Relaxed surfaces of PbF3 (P42/mcm)

Miller indices refer to the conventional cell with roughly a = 5.3 Å, c = 9.0 Å. A slab's termination, or an adsorbate's site, needn't be the most stable one. Unless it was free, the lattice is the bulk crystal's, which may come from another functional.

A (102) slab (36 F and 12 Pb atoms), relaxed in r2SCAN+rVV10:
48
Lattice="5.2936 0 0 0 13.9285 0 0 0 24.8079" pbc="T T F"
F 1.726 0.754 7.738
F 3.567 7.718 7.738
F 4.413 2.782 7.854
F 0.881 9.747 7.854
F 0.613 6.77 8.766
F 4.681 13.734 8.766
Pb 0.375 1.69 8.984
Pb 4.919 8.654 8.984
Pb 2.633 5.631 9.124
Pb 2.661 12.595 9.124
F 1.54 3.403 9.284
F 3.754 10.367 9.284
F 1.686 0.593 10.317
F 3.608 7.557 10.317
F 4.427 1.834 10.648
F 4.251 4.628 10.631
F 0.867 8.799 10.648
F 1.043 11.592 10.631
F 1.526 5.889 11.377
F 3.768 12.854 11.377
F 1.111 3.1 12.029
F 4.182 10.065 12.029
Pb 2.816 1.315 12.404
Pb 0 4.798 12.404
Pb 2.478 8.28 12.404
Pb 0 11.762 12.404
F 4.182 6.495 12.779
F 1.111 13.459 12.779
F 3.768 3.706 13.431
F 1.526 10.67 13.431
F 4.427 0.796 14.16
F 1.043 4.967 14.177
F 0.867 7.761 14.16
F 4.251 11.931 14.177
F 1.686 2.038 14.491
F 3.608 9.003 14.491
F 3.754 6.192 15.524
F 1.54 13.157 15.524
Pb 2.661 3.964 15.684
Pb 2.633 10.928 15.684
Pb 0.375 0.941 15.824
Pb 4.919 7.905 15.824
F 4.681 2.826 16.042
F 0.613 9.79 16.042
F 0.881 6.813 16.954
F 4.413 13.777 16.954
F 1.726 1.877 17.07
F 3.567 8.841 17.07

A (112) slab (48 F and 16 Pb atoms), relaxed in r2SCAN+rVV10:
64
Lattice="7.4864 0 0 0 11.7455 0 0 0 27.1807" pbc="T T F"
F 0 10.487 7.247
F 3.743 5.013 7.539
Pb 0 3.206 8.59
F 0 1.054 9.023
F 2.346 2.767 8.953
F 5.141 2.767 8.953
Pb 0 10.632 9.229
Pb 3.743 4.338 9.414
F 2.072 10.874 9.363
F 5.414 10.874 9.363
F 0 8.526 9.495
F 1.942 5.33 9.859
F 5.544 5.33 9.859
F 3.743 7.691 10.012
Pb 3.743 0.493 10.463
F 0 3.507 10.817
Pb 0 6.632 10.887
F 3.743 3.358 11.246
F 0 10.635 11.294
F 1.535 1.123 11.443
F 5.952 1.123 11.443
F 3.743 10.146 11.626
Pb 3.743 8.089 11.976
F 1.595 8.055 12.087
F 5.891 8.055 12.087
F 3.743 5.995 12.209
Pb 0 2.079 12.419
F 0 5.654 13.142
F 3.743 1.341 13.221
F 1.46 3.25 13.306
F 6.026 3.25 13.306
Pb 3.743 3.95 13.614
Pb 0 9.814 13.567
F 2.283 10.514 13.874
F 5.203 10.514 13.874
F 0 0.678 13.959
F 3.743 8.11 14.039
Pb 3.743 11.685 14.762
F 0 7.769 14.972
F 2.148 5.71 15.094
F 5.338 5.71 15.094
Pb 0 5.675 15.205
F 0 3.618 15.554
F 2.209 0.896 15.738
F 5.278 0.896 15.738
F 3.743 3.129 15.887
F 0 10.406 15.935
Pb 3.743 7.132 16.294
F 3.743 10.258 16.363
Pb 0 1.525 16.717
F 0 6.073 17.169
F 1.801 8.435 17.322
F 5.685 8.435 17.322
F 3.743 5.238 17.686
F 1.671 2.891 17.818
F 5.816 2.891 17.818
Pb 0 9.427 17.766
Pb 3.743 3.132 17.952
F 3.743 0.965 18.158
F 1.397 10.997 18.227
F 6.089 10.997 18.227
Pb 3.743 10.558 18.59
F 0 8.752 19.642
F 3.743 3.277 19.933

A (001) slab (48 F and 16 Pb atoms), relaxed in r2SCAN+rVV10:
64
Lattice="5.2936 0 0 0 10.5873 0 0 0 32.5211" pbc="T T F"
F 4.45 6.399 8.099
F 0.843 9.482 8.099
F 3.697 0.082 8.247
F 1.597 5.212 8.247
Pb 2.647 7.94 8.153
Pb 0.114 5.363 9.645
Pb 5.18 10.518 9.645
F 1.054 1.625 9.723
F 4.24 3.668 9.723
F 1.341 7.193 9.925
F 3.953 8.688 9.925
F 3.949 6.195 10.859
F 1.345 9.686 10.859
F 3.911 0.735 11.069
F 1.383 4.558 11.069
Pb 2.647 2.647 11.669
Pb 2.647 7.94 12.066
F 0.922 1.23 12.634
F 4.372 4.064 12.634
F 0.722 6.598 12.622
F 4.572 9.283 12.622
Pb 5.285 0.025 14.029
F 3.678 1.393 14.006
F 1.615 3.9 14.006
Pb 0.008 5.269 14.029
F 3.671 6.623 14.114
F 1.622 9.258 14.114
F 1.11 6.388 15.375
F 4.184 9.493 15.375
F 0.945 1.153 15.469
F 4.348 4.141 15.469
Pb 2.647 2.647 16.176
Pb 2.647 7.94 16.345
F 4.184 1.094 17.146
F 1.11 4.199 17.146
F 4.348 6.447 17.052
F 0.945 9.434 17.052
F 1.622 1.329 18.407
F 3.671 3.964 18.407
Pb 0.008 5.319 18.492
F 1.615 6.687 18.515
F 3.678 9.194 18.515
Pb 5.285 10.562 18.492
F 4.572 1.304 19.899
F 0.722 3.989 19.899
F 4.372 6.523 19.887
F 0.922 9.358 19.887
Pb 2.647 2.647 20.455
Pb 2.647 7.94 20.852
F 1.383 6.029 21.452
F 3.911 9.852 21.452
F 1.345 0.901 21.662
F 3.949 4.392 21.662
F 3.953 1.899 22.596
F 1.341 3.395 22.596
F 4.24 6.919 22.798
F 1.054 8.962 22.798
Pb 5.18 0.069 22.876
Pb 0.114 5.224 22.876
F 1.597 5.376 24.274
F 3.697 10.505 24.274
F 0.843 1.105 24.422
Pb 2.647 2.647 24.368
F 4.45 4.189 24.422

A (102) slab (60 F and 20 Pb atoms), relaxed in r2SCAN+rVV10 with the first 28 atoms held:
80
Lattice="5.2936 0 0 0 13.9285 0 0 0 31.6873" pbc="T T F"
F 4.224 6.516 12.768
F 1.07 13.48 12.768
F 3.819 3.677 13.362
F 1.475 10.641 13.362
F 4.224 0.682 14.089
F 1.07 7.646 14.089
F 1.07 4.89 14.158
F 4.224 11.854 14.158
F 1.475 1.895 14.885
F 3.819 8.859 14.885
F 4.224 6.02 15.48
F 1.07 12.984 15.48
Pb 0 0.774 15.844
Pb 2.647 4.256 15.844
Pb 0 7.738 15.844
Pb 2.647 11.22 15.844
F 4.224 2.492 16.208
F 1.07 9.457 16.208
F 1.475 6.617 16.802
F 3.819 13.581 16.802
F 1.07 3.622 17.529
F 4.224 10.586 17.529
F 1.07 0.866 17.598
F 4.224 7.83 17.598
F 3.819 4.835 18.325
F 1.475 11.799 18.325
F 4.224 1.996 18.92
F 1.07 8.96 18.92
F 1.655 0.845 7.755
F 3.639 7.809 7.755
F 4.346 2.886 7.967
F 0.948 9.85 7.967
F 0.666 6.842 8.781
F 4.627 13.806 8.781
Pb 0.325 1.749 9.038
Pb 4.969 8.714 9.038
Pb 2.659 5.654 9.129
Pb 2.635 12.618 9.129
F 1.514 3.451 9.335
F 3.78 10.415 9.335
F 1.659 0.625 10.33
F 3.634 7.59 10.33
F 4.292 4.656 10.588
F 1.002 11.62 10.588
F 4.379 1.835 10.721
F 0.914 8.8 10.721
F 1.566 5.871 11.376
F 3.727 12.835 11.376
F 1.077 3.085 12.031
F 4.216 10.049 12.031
Pb 2.705 1.402 12.424
Pb 0.009 4.815 12.386
Pb 2.589 8.366 12.424
Pb 5.285 11.779 12.386
Pb 2.589 0.146 19.263
Pb 0.009 3.697 19.302
Pb 2.705 7.11 19.263
Pb 5.285 10.661 19.302
F 1.077 5.427 19.656
F 4.216 12.391 19.656
F 1.566 2.641 20.312
F 3.727 9.605 20.312
F 4.379 6.676 20.966
F 0.914 13.641 20.966
F 4.292 3.856 21.1
F 1.002 10.82 21.1
F 3.634 0.922 21.357
F 1.659 7.886 21.357
F 1.514 5.061 22.353
F 3.78 12.025 22.353
Pb 2.659 2.858 22.558
Pb 0.325 6.762 22.649
Pb 2.635 9.822 22.558
Pb 4.969 13.727 22.649
F 0.666 1.67 22.907
F 4.627 8.634 22.907
F 4.346 5.626 23.72
F 0.948 12.59 23.72
F 3.639 0.703 23.932
F 1.655 7.667 23.932
